Relaxed structures: Fm-3m La(111) on Fm-3m TiC(100)

5 cells of La(111) on 6 of TiC(100), with [1-21] along [011]; the film is strained by −1.2% and −4.9% in the plane and +4.1% along its normal. The learned potential PET-MAD placed the film on the substrate, for up to three pairs of terminations. DFT then relaxed up to 6 Å on each side of the interface, with the rest of the substrate held and the rest of the film rigid, and the same atoms of each slab alone.

The interface (C36La20Ti36), relaxed in r2SCAN+rVV10:
92
Lattice="-6.1178 0 0 -3.0589 -9.1767 0 0 0 35.84" pbc="T T F"
C -6.119 -6.118 6.734
C -3.06 -6.118 6.734
C -6.119 -3.059 6.734
C -3.06 -3.059 6.734
C -3.06 0 6.734
C -0.001 0 6.734
Ti -7.649 -7.647 6.835
Ti -4.59 -7.647 6.835
Ti -4.59 -4.588 6.835
Ti -1.531 -4.588 6.835
Ti -4.59 -1.529 6.835
Ti -1.531 -1.529 6.835
Ti -6.119 -9.175 8.924
Ti -3.06 -9.175 8.924
C -7.649 -7.648 8.907
C -4.59 -7.648 8.907
Ti -6.119 -6.116 8.924
Ti -3.06 -6.116 8.924
C -4.59 -4.589 8.907
C -1.531 -4.589 8.907
Ti -6.119 -3.057 8.924
Ti -3.06 -3.057 8.924
C -4.59 -1.53 8.907
C -1.531 -1.53 8.907
Ti -7.648 -7.645 11.068
Ti -4.589 -7.645 11.068
C -6.118 -6.119 11.061
C -3.059 -6.119 11.061
Ti -4.589 -4.586 11.068
Ti -1.531 -4.586 11.068
C -6.118 -3.06 11.061
C -3.059 -3.06 11.061
Ti -4.589 -1.527 11.068
Ti -1.53 -1.527 11.068
C -3.059 -0.001 11.061
C 0 -0.001 11.061
C -7.648 -7.645 13.235
C -4.589 -7.649 13.242
Ti -6.122 -6.119 13.21
Ti -3.055 -6.118 13.211
C -4.588 -4.587 13.243
C -1.53 -4.59 13.232
Ti -6.12 -3.057 13.216
Ti -3.057 -3.057 13.216
C -4.589 -1.528 13.238
C -1.53 -1.531 13.239
Ti -6.115 -0.003 13.217
Ti -3.06 -0.002 13.216
Ti -4.587 -7.647 15.347
Ti -4.588 -4.592 15.339
C -3.062 -9.176 15.409
Ti -7.647 -7.653 15.353
C -6.11 -6.118 15.405
C -3.064 -6.119 15.406
Ti -1.53 -4.584 15.355
C -6.112 -3.061 15.408
C -3.06 -3.064 15.409
Ti -4.589 -1.535 15.362
Ti -1.528 -1.525 15.359
C -3.055 0 15.409
Ti -6.129 -6.12 17.439
Ti -3.04 -6.117 17.443
Ti -9.17 -9.171 17.457
Ti -6.118 -3.062 17.452
Ti -3.049 -3.066 17.451
Ti -3.061 -0.002 17.451
C -7.647 -7.646 17.604
C -7.645 -4.593 17.6
C -4.588 -1.528 17.641
C -1.53 -1.539 17.642
C -4.594 -7.655 17.734
C -4.594 -4.588 17.754
La -7.585 -7.86 20.163
La -4.535 -6.189 20.176
La -7.58 -4.422 20.157
La -4.502 -2.214 20.187
La -1.437 -0.903 20.189
La -6.078 -8 23.206
La -6.037 -4.314 23.256
La -3 -2.522 23.332
La -6.036 -0.634 23.337
La -2.974 -6.184 23.37
La -8.096 -8.017 26.269
La -5.037 -6.181 26.269
La -1.978 -4.346 26.269
La -5.037 -2.511 26.269
La -1.978 -0.675 26.269
La -4.025 -8.019 29.218
La -7.084 -6.184 29.218
La -4.025 -4.349 29.218
La -0.966 -2.513 29.218
La -4.025 -0.678 29.218

The strained slab of Fm-3m La(111) alone (La20), relaxed in r2SCAN+rVV10:
20
Lattice="-6.1178 0 0 -3.0589 -9.1767 0 0 0 22.4" pbc="T T F"
La -5.755 -3.81 6.931
La -5.755 -0.154 6.921
La -5.764 -7.532 6.953
La -2.663 -5.646 6.961
La -2.666 -2.027 6.976
La -4.762 -5.631 9.833
La -1.656 -3.81 9.82
La -7.805 -7.485 9.879
La -4.763 -1.985 9.858
La -1.682 -0.137 9.868
La -3.723 -7.501 12.878
La -6.782 -5.666 12.878
La -3.723 -3.83 12.878
La -6.782 -1.995 12.878
La -3.723 -0.16 12.878
La -5.769 -7.504 15.827
La -2.71 -5.669 15.827
La -5.769 -3.833 15.827
La -2.71 -1.998 15.827
La -5.769 -0.163 15.827
